Relaxed crystal structures

K2Li2TiSe4 (I-42m), relaxed in HSEsol:
{"group": "I-42m", "cell": {"a": 6.39, "c": 14.056}, "sites": [["K", "4e", 0, 0, 0.2792], ["Li", "4c", 0, 0.5, 0], ["Ti", "2a", 0, 0, 0], ["Se", "8i", 0.2166, 0.2166, 0.093]]}

Li2CaGeO4 (I-42m), relaxed in HSEsol:
{"group": "I-42m", "cell": {"a": 5.086, "c": 6.511}, "sites": [["Li", "4d", 0, 0.5, 0.25], ["Ca", "2b", 0, 0, 0.5], ["Ge", "2a", 0, 0, 0], ["O", "8i", 0.2021, 0.2021, 0.1496]]}

Li2CaSiO4 (I-42m), relaxed in HSEsol:
{"group": "I-42m", "cell": {"a": 4.996, "c": 6.392}, "sites": [["Li", "4d", 0, 0.5, 0.25], ["Ca", "2b", 0, 0, 0.5], ["Si", "2a", 0, 0, 0], ["O", "8i", 0.191, 0.191, 0.1435]]}

Li2SrSiS4 (I-42m), relaxed in HSEsol:
{"group": "I-42m", "cell": {"a": 6.447, "c": 7.645}, "sites": [["Li", "4d", 0, 0.5, 0.25], ["Sr", "2b", 0, 0, 0.5], ["Si", "2a", 0, 0, 0], ["S", "8i", 0.1906, 0.1906, 0.1585]]}

LiClO4 (I-42m), relaxed in HSEsol:
{"group": "I-42m", "cell": {"a": 4.268, "c": 8.045}, "sites": [["Li", "2b", 0, 0, 0.5], ["Cl", "2a", 0, 0, 0], ["O", "8i", 0.1933, 0.1933, 0.103]]}

LiBF4 (I-42m), relaxed in HSEsol:
{"group": "I-42m", "cell": {"a": 4.111, "c": 7.794}, "sites": [["Li", "2b", 0, 0, 0.5], ["B", "2a", 0, 0, 0], ["F", "8i", 0.1975, 0.1975, 0.1012]]}

Li2BeF4 (I-42m), relaxed in HSEsol:
{"group": "I-42m", "cell": {"a": 4.525, "c": 7.247}, "sites": [["Li", "4d", 0, 0.5, 0.25], ["Be", "2a", 0, 0, 0], ["F", "8i", 0.1953, 0.1953, 0.1239]]}

Li2BeCl4 (I-42m), relaxed in HSEsol:
{"group": "I-42m", "cell": {"a": 5.624, "c": 9.415}, "sites": [["Li", "4d", 0, 0.5, 0.25], ["Be", "2a", 0, 0, 0], ["Cl", "8i", 0.2109, 0.2109, 0.1189]]}

Li2MgCl4 (I-42m), relaxed in HSEsol:
{"group": "I-42m", "cell": {"a": 5.507, "c": 10.895}, "sites": [["Li", "4d", 0, 0.5, 0.25], ["Mg", "2a", 0, 0, 0], ["Cl", "8i", 0.2405, 0.2405, 0.128]]}

Li2BeCl4 (I-42m), relaxed in HSEsol:
{"group": "I-42m", "cell": {"a": 5.836, "c": 9.306}, "sites": [["Li", "4c", 0, 0.5, 0], ["Be", "2a", 0, 0, 0], ["Cl", "8i", 0.205, 0.205, 0.1185]]}

NaLi3Cl4 (I-42m), relaxed in HSEsol:
{"group": "I-42m", "cell": {"a": 5.664, "c": 10.954}, "sites": [["Li", "4d", 0, 0.5, 0.25], ["Li", "2b", 0, 0, 0.5], ["Na", "2a", 0, 0, 0], ["Cl", "8i", 0.2721, 0.2721, 0.1348]]}

NaLi3Cl4 (I-42m), relaxed in HSE06:
{"group": "I-42m", "cell": {"a": 5.717, "c": 11.08}, "sites": [["Li", "4d", 0, 0.5, 0.25], ["Li", "2b", 0, 0, 0.5], ["Na", "2a", 0, 0, 0], ["Cl", "8i", 0.2715, 0.2715, 0.1344]]}

NaLi3Cl4 (R-3m), relaxed in HSEsol:
{"group": "R-3m", "cell": {"a": 3.655, "c": 36.182}, "sites": [["Na", "3a", 0, 0, 0], ["Li", "3b", 0, 0, 0.5], ["Li", "6c", 0, 0, 0.2465], ["Cl", "6c", 0, 0, 0.1268], ["Cl", "6c", 0, 0, 0.3807]]}

NaLi3Cl4 (Cmmm), relaxed in HSEsol:
{"group": "Cmmm", "cell": {"a": 10.398, "b": 7.372, "c": 3.667}, "sites": [["Na", "2a", 0, 0, 0], ["Li", "2b", 0.5, 0, 0], ["Li", "4f", 0.25, 0.25, 0.5], ["Cl", "4g", 0.2574, 0, 0], ["Cl", "4j", 0, 0.2652, 0.5]]}
